Relaxed structures from a DFT study of interstitial H in amorphous Ga-Zn oxide (Ga:Zn = 5:1)

They can include metastable forms and reference structures, such as a clean host or a free molecule. Learned potentials proposed many of the starting structures, and made any amorphous part.

A periodic cell (Ga60HO102Zn12, charge +1), relaxed in r2SCAN:
175
Lattice="12.7669 0 0 0 12.7669 0 0 0 12.7669" pbc="T T T"
Ga 3.681 7.056 0.114
O 5.459 11.523 0.051
O 12.232 12.15 0.118
O 10.922 3.951 0.164
O 0.777 5.211 0.198
O 7.631 0.495 0.293
O 0.538 2.204 0.35
O 11.99 9.189 0.26
Ga 5.892 9.79 0.351
Ga 11.789 1.105 0.543
Ga 1.2 8.969 0.521
Ga 7.143 2.259 0.627
O 2.69 0.276 0.688
Ga 1.274 11.793 0.668
Zn 10.94 10.841 0.797
O 10.58 6.527 0.919
O 4.625 8.559 0.948
O 5.881 3.991 1.044
O 2.822 3.103 1.219
O 7.578 9.759 1.153
Zn 4.43 12.563 1.325
O 8.092 5.986 1.356
Zn 8.289 11.814 1.411
O 3.022 6.117 1.568
Ga 1.76 1.604 1.705
Ga 11.47 8.01 1.726
O 0.563 7.662 1.793
O 1.657 10.296 1.837
Ga 4.496 3.061 1.911
Ga 11.183 3.631 1.965
Ga 1.063 5.884 1.954
O 0.675 0.118 2.21
O 5.175 1.398 2.226
O 11.073 1.8 2.155
O 10.156 9.357 2.212
Ga 6.666 5.264 2.267
O 7.855 2.24 2.395
O 12.711 4.349 2.618
Ga 9.647 6.147 2.63
O 10.075 11.958 2.604
Ga 8.146 8.89 2.708
Ga 4.834 8.236 2.764
O 5.371 6.465 2.907
O 9.816 4.346 2.987
O 4.367 11.355 2.963
O 7.16 12.138 3.034
Ga 6.694 1.114 3.29
Ga 3.625 5.651 3.302
O 11.244 7.019 3.338
Ga 2.745 10.513 3.297
O 6.291 9.138 3.388
O 4.261 3.913 3.543
Ga 10.425 0.75 3.573
O 1.564 2.117 3.63
O 8.489 7.259 3.59
O 1.749 5.527 3.698
Ga 5.988 10.927 3.737
O 6.962 4.325 3.826
O 3.382 8.82 3.753
Ga 10.273 10.515 3.806
Ga 8.561 3.312 3.941
Ga 0.918 0.377 3.98
Ga 0.764 3.76 4.227
O 8.673 9.658 4.423
O 11.969 0.439 4.622
O 9.178 1.609 4.641
O 1.896 11.678 4.587
O 11.762 9.786 4.689
Ga 11.861 7.912 4.793
Ga 5.45 3.565 4.942
O 6.269 1.807 4.963
O 3.749 6.418 5.029
O 11.965 3.156 5.249
Ga 8.769 7.969 5.391
O 6.545 11.086 5.498
O 10.034 11.566 5.452
Ga 1.936 6.168 5.596
O 8.983 4.066 5.671
Zn 5.62 6.48 5.684
O 0.568 7.391 5.662
Zn 3.67 8.444 5.69
O 1.638 4.344 5.868
O 10.466 7.485 5.989
Ga 8.39 10.962 6.105
Ga 12.129 1.44 6.198
O 4.161 2.585 6.239
O 3.765 10.342 6.151
Ga 10.622 3.763 6.348
O 5.88 4.684 6.335
O 7.472 7.002 6.267
Ga 11.699 10.91 6.301
Ga 2.164 11.188 6.388
Zn 8.638 1.353 6.645
Ga 5.586 1.521 6.741
O 1.168 1.633 6.696
Ga 2.449 2.971 6.82
Zn 7.77 5.036 6.789
O 0.752 10.078 6.792
Ga 5.313 10.993 6.83
O 5.109 7.906 6.991
O 8.424 9.289 7.036
O 2.537 7.519 7.133
O 12.238 12.518 7.166
O 10.569 1.997 7.26
O 8.143 12.314 7.401
O 5.1 12.695 7.504
O 7.046 2.151 7.645
O 10.964 4.983 7.647
H 5.06 5.141 7.641
Ga 11.023 6.822 7.635
Ga 0.936 8.402 7.593
Ga 6.811 8.354 7.633
O 2.5 12.356 7.75
O 10.938 10.245 7.85
O 6.087 10.095 8.228
Ga 0.909 0.325 8.284
O 12.569 7.259 8.374
O 2.504 3.597 8.537
O 4.686 5.581 8.462
Ga 3.827 7.261 8.458
O 8.061 4.807 8.689
Ga 9.581 9.307 8.728
O 9.726 7.432 8.832
Zn 6.805 3.424 9.049
Ga 3.978 12.504 9.033
Ga 10.957 1.529 9.118
Ga 7.531 11.876 9.092
O 0.027 1.658 9.228
O 7.098 7.509 9.228
Ga 11.607 11.153 9.372
Zn 10.936 4.489 9.477
O 1.472 8.839 9.48
O 0.58 11.652 9.576
Zn 1.035 3.23 9.681
Ga 3.556 4.636 9.663
O 2.604 6.246 9.743
Ga 8.481 6.273 9.698
O 8.403 10.349 9.696
O 4.546 8.261 9.83
O 3.525 10.858 9.785
O 10.541 12.624 9.787
O 3.421 1.179 9.886
O 10.001 2.844 9.927
Ga 5.199 10.027 9.935
O 5.804 11.903 10.035
O 5.263 3.697 10.275
O 10.943 9.701 10.259
Ga 1.802 10.451 10.293
O 7.91 0.337 10.469
O 12.55 4.345 10.536
Ga 1.302 7.283 10.499
Ga 5.996 7.414 10.763
Ga 4.222 2.27 11.037
O 9.927 5.431 11.054
O 2.781 3.546 11.194
O 7.452 6.211 11.348
O 12.364 7.035 11.26
Ga 9.468 -0.001 11.383
O 6.333 9.239 11.385
Ga 11.192 8.427 11.482
Zn 8.435 9.748 11.577
Ga 6.385 0.019 11.692
Ga 9.695 3.158 11.739
O 4.922 6.262 11.819
Zn 6.259 4.656 11.861
O 9.407 8.111 11.852
Ga 11.892 5.323 11.989
O 7.912 3.374 12.139
O 1.57 10.46 12.099
O 10.303 1.406 12.225
O 5.47 1.607 12.184
O 2.174 7.814 12.152
Ga 9.002 6.401 12.501
O 9.372 11.265 12.456
Ga 1.628 3.648 12.624

A periodic cell (Ga60HO102Zn12, charge +1), relaxed in HSE06:
175
Lattice="12.7669 0 0 0 12.7669 0 0 0 12.7669" pbc="T T T"
Ga 3.697 7.07 0.131
O 5.476 11.527 0.055
O 12.236 12.157 0.139
O 10.932 3.96 0.164
O 0.787 5.196 0.205
O 7.64 0.5 0.281
O 11.989 9.178 0.26
Ga 5.905 9.793 0.348
O 0.547 2.2 0.354
Ga 11.792 1.113 0.539
Ga 1.195 8.97 0.53
Ga 7.154 2.259 0.619
O 2.688 0.267 0.697
Ga 1.276 11.791 0.674
Zn 10.942 10.838 0.796
O 10.566 6.538 0.932
O 5.881 3.998 1.044
O 4.642 8.568 0.957
O 2.831 3.09 1.221
O 7.586 9.762 1.151
Zn 4.432 12.558 1.329
O 8.088 5.981 1.352
Zn 8.29 11.824 1.414
O 3.028 6.128 1.573
Ga 1.763 1.596 1.708
Ga 11.465 8.011 1.731
O 0.556 7.655 1.788
O 1.666 10.294 1.838
Ga 4.504 3.065 1.908
Ga 11.184 3.637 1.965
Ga 1.067 5.884 1.954
O 11.074 1.806 2.149
O 0.688 0.113 2.218
O 5.178 1.405 2.215
O 10.167 9.369 2.221
Ga 6.666 5.265 2.269
O 7.845 2.246 2.389
O 12.707 4.353 2.627
Ga 9.644 6.151 2.625
O 10.069 11.962 2.623
Ga 8.156 8.903 2.706
Ga 4.846 8.243 2.769
O 5.373 6.471 2.909
O 9.815 4.351 2.98
O 4.366 11.363 2.975
O 7.148 12.15 3.032
Ga 6.688 1.123 3.283
Ga 3.628 5.655 3.301
O 11.236 7.031 3.343
Ga 2.749 10.517 3.3
O 6.299 9.155 3.374
O 4.275 3.922 3.534
Ga 10.428 0.76 3.568
O 1.56 2.111 3.628
O 8.492 7.271 3.576
O 1.755 5.514 3.688
Ga 5.99 10.935 3.736
O 6.966 4.321 3.822
O 3.4 8.833 3.754
Ga 10.273 10.52 3.818
Ga 8.565 3.317 3.937
Ga 0.916 0.373 3.983
Ga 0.762 3.752 4.224
O 8.676 9.656 4.423
O 11.967 0.455 4.616
O 9.176 1.615 4.631
O 1.893 11.676 4.591
O 11.753 9.784 4.705
Ga 11.86 7.911 4.798
Ga 5.45 3.563 4.939
O 6.248 1.804 4.954
O 3.734 6.427 5.022
O 11.971 3.159 5.263
Ga 8.765 7.969 5.38
O 6.544 11.082 5.497
O 10.029 11.553 5.466
Ga 1.928 6.162 5.58
O 0.572 7.385 5.65
O 8.99 4.061 5.67
Zn 5.61 6.479 5.687
Zn 3.657 8.448 5.698
O 1.64 4.341 5.856
O 10.457 7.485 5.983
Ga 8.385 10.957 6.115
Ga 12.131 1.441 6.199
O 4.154 2.589 6.237
O 3.76 10.345 6.159
O 5.875 4.684 6.324
O 7.47 7.01 6.258
Ga 11.69 10.9 6.316
Ga 10.623 3.759 6.352
Ga 2.157 11.182 6.39
Zn 8.633 1.351 6.647
Ga 5.568 1.517 6.732
O 1.167 1.63 6.699
Ga 2.442 2.97 6.817
Zn 7.77 5.044 6.774
O 0.752 10.071 6.799
Ga 5.311 10.995 6.825
O 5.108 7.903 6.986
O 8.417 9.287 7.037
O 2.532 7.521 7.142
O 12.242 12.512 7.148
O 10.572 1.993 7.264
O 8.129 12.308 7.405
O 5.078 12.694 7.492
O 7.026 2.146 7.633
O 10.959 4.984 7.644
H 5.045 5.138 7.624
Ga 11.009 6.821 7.625
Ga 0.939 8.402 7.606
Ga 6.807 8.352 7.63
O 2.486 12.342 7.759
O 10.927 10.258 7.867
O 6.075 10.091 8.22
Ga 0.894 0.304 8.28
O 4.66 5.57 8.437
O 12.543 7.284 8.357
O 2.494 3.591 8.533
Ga 3.829 7.258 8.453
O 8.051 4.814 8.68
Ga 9.578 9.3 8.726
O 9.714 7.426 8.825
Zn 6.796 3.428 9.031
Ga 3.972 12.498 9.029
Ga 10.958 1.523 9.123
Ga 7.533 11.866 9.097
O 0.025 1.638 9.224
O 7.088 7.504 9.222
Ga 11.592 11.146 9.396
Zn 10.941 4.492 9.477
O 1.471 8.833 9.496
Ga 3.546 4.63 9.649
O 0.567 11.635 9.575
Zn 1.041 3.198 9.693
Ga 8.47 6.272 9.691
O 8.402 10.339 9.692
O 2.615 6.245 9.756
O 4.551 8.26 9.819
O 3.523 10.862 9.8
O 10.541 12.626 9.803
O 3.446 1.178 9.883
O 10.014 2.843 9.932
Ga 5.197 10.026 9.928
O 5.807 11.897 10.029
O 5.254 3.711 10.27
O 10.938 9.684 10.265
Ga 1.799 10.451 10.299
O 7.908 0.323 10.47
O 12.556 4.333 10.53
Ga 1.331 7.288 10.527
Ga 5.999 7.425 10.763
Ga 4.233 2.276 11.028
O 9.931 5.428 11.057
O 2.777 3.531 11.192
O 7.459 6.217 11.34
O 12.383 7.026 11.264
Ga 9.46 0.012 11.396
O 6.325 9.243 11.382
Ga 11.2 8.409 11.483
Zn 8.459 9.747 11.574
Ga 6.385 0.021 11.688
Ga 9.704 3.171 11.738
O 4.939 6.289 11.836
Zn 6.261 4.668 11.867
O 9.417 8.102 11.851
Ga 11.915 5.308 11.978
O 7.925 3.378 12.145
O 1.558 10.459 12.103
O 10.309 1.415 12.223
O 5.485 1.615 12.167
O 2.187 7.821 12.173
Ga 9.006 6.397 12.5
O 9.379 11.273 12.456
Ga 1.643 3.639 12.634

A periodic cell (Ga60HO102Zn12, charge -1), relaxed in r2SCAN:
175
Lattice="12.7669 0 0 0 12.7669 0 0 0 12.7669" pbc="T T T"
O 12.197 12.117 0.048
O 10.968 3.846 0.22
O 0.786 5.183 0.191
Ga 3.765 6.992 0.235
O 7.509 0.536 0.334
O 0.537 2.15 0.343
O 11.998 9.161 0.295
Ga 5.916 9.794 0.353
Ga 11.779 1.065 0.575
Ga 7.123 2.317 0.646
Ga 1.221 8.946 0.642
O 2.675 0.194 0.739
Ga 1.228 11.745 0.681
Zn 10.929 10.818 0.8
O 10.553 6.483 0.936
O 4.7 8.528 0.979
O 5.888 3.948 1.065
O 7.605 9.78 1.143
O 2.811 3.07 1.242
O 8.063 5.946 1.326
Zn 4.451 12.53 1.301
Zn 8.268 11.827 1.367
O 3.049 6.016 1.637
Ga 1.757 1.545 1.676
Ga 11.456 7.952 1.726
O 0.544 7.611 1.846
Ga 4.475 3.07 1.947
O 1.645 10.282 1.906
Ga 11.187 3.567 2.009
Ga 1.103 5.838 1.972
O 0.55 0.078 2.143
O 5.191 1.395 2.162
O 11.069 1.742 2.209
O 10.14 9.308 2.195
Ga 6.657 5.239 2.304
O 7.887 2.238 2.398
O 12.758 4.247 2.587
Ga 9.625 6.11 2.607
O 10.093 11.913 2.59
Ga 8.173 8.878 2.692
Ga 4.921 8.191 2.808
O 5.336 6.409 2.899
O 4.421 11.304 2.913
O 9.831 4.321 3.005
O 7.183 12.126 3.009
Ga 6.703 1.096 3.239
O 6.353 9.154 3.35
Ga 2.823 10.449 3.315
O 11.231 6.984 3.353
Ga 3.608 5.646 3.451
Ga 10.436 0.671 3.617
O 1.597 1.972 3.563
O 4.3 3.896 3.602
O 8.476 7.222 3.57
O 1.714 5.501 3.735
O 3.394 8.714 3.681
Ga 6.025 10.917 3.747
Ga 10.28 10.47 3.787
Ga 0.889 0.267 3.907
Ga 8.591 3.255 3.945
O 7.005 4.302 3.868
Ga 0.822 3.626 4.146
O 8.708 9.612 4.428
O 1.906 11.638 4.512
O 11.783 9.795 4.637
O 11.996 0.374 4.665
O 9.195 1.549 4.653
Ga 11.934 7.925 4.743
O 6.303 1.761 4.914
Ga 5.511 3.537 4.994
O 12.014 3.103 5.25
O 3.645 6.319 5.221
Ga 8.82 7.92 5.361
O 10.049 11.571 5.413
O 0.739 7.503 5.527
O 6.613 11.133 5.489
Zn 3.72 8.393 5.639
O 1.8 4.012 5.656
O 9.068 3.959 5.674
Ga 1.873 5.908 5.781
O 3.837 10.436 5.803
O 10.554 7.53 5.955
Ga 8.423 10.983 6.114
Ga 12.182 1.412 6.227
O 4.233 2.458 6.243
O 5.514 8.102 6.276
Ga 11.697 10.948 6.29
Ga 2.226 11.128 6.31
Ga 10.714 3.767 6.372
O 5.995 4.497 6.499
O 7.847 6.948 6.522
Zn 7.879 5.072 6.635
Zn 5.115 6.207 6.573
Ga 5.645 1.358 6.674
Zn 8.69 1.393 6.665
O 1.224 1.496 6.728
O 0.695 10.186 6.699
Ga 2.524 2.812 6.815
Ga 5.323 10.824 6.755
O 8.443 9.361 7.067
Ga 0.924 8.4 7.238
O 10.647 2.029 7.296
H 1.708 5.979 7.33
O 12.181 12.534 7.263
O 2.751 8.382 7.36
O 8.234 12.333 7.418
O 5.138 12.55 7.43
Ga 6.838 8.337 7.496
O 7.05 2.039 7.62
O 11.037 5.046 7.637
Ga 11.005 6.898 7.639
O 2.529 12.213 7.737
O 10.917 10.277 7.843
O 5.959 9.967 8.226
Ga 0.961 0.241 8.296
O 12.49 7.611 8.287
O 2.516 3.656 8.443
O 4.431 6.152 8.388
Zn 6.537 3.637 8.559
O 8.093 4.773 8.607
Ga 9.562 9.339 8.714
O 9.715 7.445 8.895
Ga 3.287 7.591 8.935
Ga 4.026 12.463 8.958
Ga 11.075 1.524 9.142
Ga 7.6 11.947 9.098
O 6.951 7.532 9.154
O 0.147 1.616 9.269
Ga 3.608 4.821 9.349
Ga 11.643 11.124 9.356
Zn 10.902 4.501 9.467
Ga 8.322 6.32 9.498
O 3.523 1.265 9.591
O 0.633 11.545 9.581
Zn 1.131 3.237 9.728
O 8.398 10.379 9.7
O 1.662 8.669 9.758
O 10.618 12.621 9.809
O 10.079 2.809 9.946
O 3.559 10.932 9.91
O 5.172 3.864 10.042
O 2.454 6.159 9.976
Ga 5.242 10.069 9.987
O 5.865 11.927 9.984
O 4.464 8.373 10.123
O 10.932 9.711 10.28
Ga 1.862 10.381 10.363
O 7.963 0.353 10.506
O 12.545 4.34 10.501
Ga 4.204 2.362 10.823
Ga 1.258 7.212 10.829
Ga 5.965 7.43 10.768
O 2.675 3.418 11.15
O 9.991 5.288 11.176
O 7.494 6.214 11.231
O 12.279 6.992 11.329
O 6.427 9.244 11.403
Ga 9.54 12.759 11.366
Ga 11.171 8.436 11.505
Zn 8.438 9.748 11.582
Ga 6.372 0.087 11.65
Ga 9.701 3.182 11.737
Zn 6.301 4.637 11.766
O 5.01 6.242 11.904
O 9.404 8.102 11.894
O 5.436 1.689 11.987
Ga 11.864 5.225 12.005
O 7.912 3.408 12.155
O 1.572 10.405 12.164
O 10.271 1.399 12.28
O 2.209 7.745 12.373
Ga 8.998 6.358 12.454
O 9.363 11.282 12.464
Ga 1.633 3.602 12.627
O 5.45 11.518 12.749

A periodic cell (Ga60HO102Zn12, charge -1), relaxed in HSE06:
175
Lattice="12.7669 0 0 0 12.7669 0 0 0 12.7669" pbc="T T T"
O 12.203 12.123 0.071
O 10.982 3.844 0.225
O 0.793 5.168 0.206
Ga 3.778 7.004 0.244
O 7.511 0.546 0.326
O 11.996 9.155 0.298
Ga 5.924 9.796 0.348
O 0.542 2.145 0.357
Ga 11.78 1.072 0.572
Ga 7.138 2.323 0.644
Ga 1.218 8.947 0.648
O 2.673 0.189 0.749
Ga 1.232 11.743 0.688
Zn 10.929 10.819 0.803
O 10.545 6.492 0.94
O 4.713 8.536 0.984
O 5.893 3.945 1.063
O 7.61 9.781 1.137
O 2.815 3.058 1.251
O 8.062 5.936 1.315
Zn 4.452 12.526 1.307
Zn 8.264 11.836 1.367
O 3.056 6.027 1.637
Ga 1.757 1.536 1.686
Ga 11.451 7.953 1.728
O 0.538 7.606 1.84
Ga 4.482 3.068 1.942
O 1.658 10.279 1.905
Ga 11.195 3.568 2.012
Ga 1.11 5.841 1.975
O 0.564 0.069 2.154
O 5.194 1.399 2.157
O 11.072 1.743 2.205
O 10.146 9.318 2.202
Ga 6.66 5.237 2.299
O 7.882 2.24 2.398
O 12.753 4.251 2.605
Ga 9.624 6.108 2.594
O 10.088 11.916 2.609
Ga 8.184 8.889 2.687
Ga 4.934 8.196 2.81
O 5.341 6.412 2.886
O 4.421 11.313 2.929
O 9.831 4.323 2.993
O 7.173 12.136 3.008
Ga 6.698 1.103 3.235
O 6.362 9.166 3.335
Ga 2.828 10.453 3.319
Ga 3.614 5.648 3.443
O 11.221 6.994 3.35
O 8.48 7.228 3.549
Ga 10.439 0.68 3.614
O 1.588 1.966 3.568
O 4.316 3.904 3.59
O 1.726 5.493 3.725
O 3.415 8.729 3.684
Ga 6.029 10.921 3.747
Ga 10.276 10.475 3.801
Ga 0.885 0.261 3.914
Ga 8.598 3.26 3.942
O 7.012 4.299 3.858
Ga 0.817 3.616 4.15
O 8.711 9.602 4.429
O 1.906 11.635 4.518
O 9.196 1.556 4.648
O 11.77 9.792 4.65
O 11.993 0.386 4.662
Ga 11.923 7.925 4.741
O 6.281 1.759 4.906
Ga 5.514 3.536 4.983
O 3.64 6.324 5.208
O 12.016 3.103 5.267
Ga 8.821 7.908 5.34
O 10.043 11.557 5.429
O 0.729 7.495 5.512
O 6.614 11.127 5.489
Zn 3.726 8.399 5.646
O 1.792 4.016 5.652
O 9.079 3.969 5.665
Ga 1.873 5.91 5.761
O 3.83 10.438 5.823
O 10.546 7.521 5.948
Ga 8.419 10.979 6.129
Ga 12.183 1.411 6.229
O 4.223 2.47 6.241
O 5.516 8.094 6.275
Ga 11.69 10.938 6.304
Ga 2.217 11.123 6.314
Ga 10.712 3.762 6.38
O 5.993 4.502 6.477
O 7.849 6.957 6.508
Zn 7.873 5.076 6.618
Zn 5.1 6.204 6.569
Ga 5.626 1.367 6.668
Zn 8.684 1.385 6.67
O 1.219 1.5 6.736
O 0.691 10.176 6.692
Ga 2.514 2.817 6.812
Ga 5.321 10.842 6.753
O 8.44 9.364 7.077
Ga 0.919 8.387 7.217
O 10.647 2.024 7.301
H 1.7 5.984 7.315
O 12.184 12.531 7.251
O 2.738 8.369 7.361
O 8.216 12.328 7.426
O 5.117 12.561 7.424
Ga 6.838 8.345 7.485
O 7.035 2.043 7.604
O 11.027 5.045 7.64
Ga 10.997 6.893 7.63
O 2.513 12.207 7.742
O 10.911 10.287 7.861
O 5.955 9.977 8.216
Ga 0.948 0.231 8.296
O 12.478 7.616 8.264
O 2.513 3.652 8.444
O 4.413 6.15 8.377
Zn 6.537 3.633 8.56
O 8.078 4.784 8.593
Ga 9.561 9.335 8.715
O 9.706 7.441 8.884
Ga 3.281 7.59 8.935
Ga 4.013 12.461 8.955
Ga 11.074 1.52 9.146
O 6.937 7.536 9.142
Ga 7.598 11.932 9.108
O 0.142 1.603 9.269
Ga 3.602 4.822 9.335
Ga 11.635 11.117 9.379
Zn 10.92 4.502 9.474
Ga 8.302 6.33 9.473
O 3.529 1.26 9.595
O 0.625 11.532 9.581
Zn 1.139 3.213 9.741
O 8.403 10.371 9.704
O 1.669 8.665 9.773
O 10.622 12.622 9.822
O 3.557 10.934 9.911
O 10.092 2.81 9.952
O 5.158 3.868 10.037
O 2.463 6.159 9.988
Ga 5.239 10.07 9.975
O 5.865 11.921 9.983
O 4.47 8.375 10.105
O 10.935 9.694 10.285
Ga 1.861 10.379 10.368
O 7.96 0.34 10.507
O 12.557 4.333 10.507
Ga 4.202 2.363 10.818
Ga 1.275 7.213 10.845
Ga 5.966 7.442 10.765
O 2.666 3.395 11.163
O 10.008 5.279 11.193
O 7.504 6.219 11.212
O 12.296 6.987 11.339
Ga 9.534 0 11.373
O 6.421 9.247 11.399
Ga 11.178 8.423 11.51
Ga 6.369 0.092 11.648
Zn 8.45 9.745 11.587
Ga 9.713 3.193 11.739
Zn 6.309 4.648 11.77
O 5.026 6.265 11.913
O 9.413 8.095 11.893
O 5.44 1.693 11.97
Ga 11.88 5.215 12.005
O 7.924 3.411 12.158
O 1.562 10.406 12.167
O 10.277 1.404 12.276
Ga 9.002 6.353 12.446
O 2.217 7.75 12.387
O 9.367 11.291 12.466
Ga 1.641 3.591 12.643
O 5.465 11.521 12.756

A periodic cell (Ga60HO102Zn12, charge +1), relaxed in r2SCAN:
175
Lattice="12.7669 0 0 0 12.7669 0 0 0 12.7669" pbc="T T T"
O 0.844 5.161 0.041
O 5.497 11.555 0.075
O 12.273 12.197 0.103
O 7.714 0.484 0.219
O 0.66 2.187 0.235
O 11.051 3.906 0.173
Ga 3.661 7.064 0.151
O 11.972 9.242 0.346
Ga 11.854 1.177 0.424
Ga 5.88 9.801 0.38
Ga 7.176 2.237 0.636
Ga 1.194 8.984 0.579
O 2.734 0.256 0.694
Ga 1.298 11.797 0.707
Zn 10.965 10.93 0.82
O 10.551 6.531 0.971
O 4.603 8.581 0.988
O 5.916 3.999 1.051
O 2.877 3.09 1.187
O 7.576 9.753 1.167
O 8.061 6.023 1.372
Zn 8.271 11.768 1.389
Zn 4.445 12.54 1.373
O 3.018 6.067 1.573
Ga 1.799 1.602 1.676
O 0.546 7.608 1.767
Ga 11.461 7.991 1.771
Ga 4.538 3.064 1.898
Ga 1.104 5.84 1.872
O 1.676 10.281 1.889
Ga 11.229 3.621 1.967
O 11.136 1.782 2.087
O 0.725 0.12 2.215
O 5.248 1.4 2.182
Ga 6.652 5.296 2.288
O 10.105 9.291 2.264
O 7.906 2.176 2.383
O 0.029 4.314 2.544
O 10.114 11.901 2.573
Ga 9.643 6.136 2.661
Ga 8.161 8.85 2.729
Ga 4.853 8.216 2.802
O 9.845 4.325 2.947
O 5.308 6.438 2.877
O 4.385 11.311 2.983
O 7.176 12.112 3.018
Ga 6.728 1.088 3.306
Ga 3.629 5.638 3.381
O 11.254 6.981 3.381
O 6.317 9.116 3.386
Ga 2.773 10.458 3.355
Ga 10.484 0.721 3.489
O 4.281 3.885 3.545
O 1.613 2.107 3.607
O 8.471 7.209 3.634
O 1.744 5.557 3.691
Ga 6.016 10.898 3.741
O 7.005 4.276 3.768
O 3.413 8.76 3.832
Ga 10.264 10.471 3.821
Ga 8.609 3.284 3.906
Ga 0.972 0.367 3.986
Ga 0.788 3.736 4.183
O 8.671 9.607 4.473
O 11.996 0.403 4.572
O 9.239 1.575 4.578
O 1.936 11.665 4.613
O 11.763 9.752 4.703
Ga 11.829 7.882 4.841
Ga 5.558 3.544 4.86
O 6.289 1.771 4.973
O 11.955 3.122 5.155
O 3.703 6.276 5.204
Ga 8.721 7.9 5.441
O 10.033 11.542 5.438
O 6.556 11.056 5.497
O 9.032 4.097 5.604
Ga 1.861 6.131 5.589
O 1.593 4.29 5.834
O 0.512 7.346 5.752
Zn 3.748 8.336 5.778
O 10.444 7.478 6.039
Ga 12.072 1.414 6.141
Ga 8.398 10.895 6.102
O 3.776 10.289 6.199
O 4.136 2.555 6.275
Ga 10.664 3.798 6.272
Ga 11.685 10.884 6.309
O 6.056 4.369 6.387
O 7.497 6.969 6.413
Ga 2.191 11.168 6.416
Zn 8.67 1.243 6.513
O 1.117 1.586 6.646
Zn 5.006 5.847 6.709
Ga 5.635 1.635 6.83
Ga 2.42 2.903 6.765
Zn 7.815 5.059 6.754
O 0.742 10.101 6.809
Ga 5.324 11.016 6.826
O 8.399 9.277 7.09
O 12.163 12.515 7.144
O 10.531 2.016 7.2
O 2.5 7.555 7.236
O 5.026 7.741 7.172
O 8.192 12.251 7.388
O 5.128 12.721 7.467
O 7.226 2.043 7.643
O 11.116 4.971 7.588
Ga 6.757 8.297 7.607
Ga 0.913 8.436 7.636
Ga 11.022 6.823 7.679
O 2.467 12.383 7.774
O 10.93 10.248 7.876
Ga 0.825 0.327 8.24
O 6.004 10.031 8.214
O 2.177 3.615 8.46
O 12.491 7.397 8.479
O 8.368 4.836 8.681
O 4.49 5.524 8.7
Ga 3.7 7.301 8.664
Ga 9.558 9.322 8.736
O 9.704 7.44 8.894
Ga 3.992 12.592 8.975
Ga 10.802 1.491 9.052
O 12.63 1.657 9.147
Ga 7.579 11.909 9.088
Zn 7.707 3.019 9.216
O 6.957 7.493 9.246
Zn 0.528 3.428 9.272
Zn 10.45 4.532 9.356
Ga 11.571 11.172 9.404
O 1.44 8.962 9.531
O 3.821 1.482 9.571
H 5.554 4.367 9.557
Ga 3.078 4.73 9.575
O 0.535 11.732 9.605
Ga 8.368 6.374 9.678
O 8.382 10.36 9.718
O 2.302 6.347 9.772
O 10.448 12.61 9.782
O 9.681 2.754 9.861
Ga 5.173 10.075 9.944
O 3.522 11.024 9.871
O 4.427 8.339 9.995
O 5.864 11.89 10.032
O 5.898 3.692 10.201
O 10.934 9.722 10.297
Ga 1.792 10.567 10.333
O 7.897 0.457 10.408
O 12.167 4.343 10.357
Ga 1.15 7.459 10.579
Ga 5.93 7.461 10.829
Ga 4.521 2.455 10.87
O 3.105 3.708 11.18
O 9.889 5.332 11.207
Ga 9.398 0.068 11.429
O 7.467 6.287 11.36
O 12.277 7.077 11.351
O 6.328 9.272 11.41
Ga 11.143 8.5 11.571
Zn 8.404 9.773 11.601
Ga 6.386 0.033 11.668
Ga 9.741 3.255 11.765
Ga 11.884 5.294 11.918
O 4.945 6.28 11.896
O 9.378 8.138 11.898
Zn 6.393 4.734 11.967
O 10.369 1.474 12.12
O 5.555 1.672 12.137
O 1.56 10.479 12.137
O 7.976 3.396 12.219
O 2.151 7.845 12.2
O 9.391 11.286 12.449
Ga 1.788 3.628 12.532
Ga 9.002 6.428 12.542
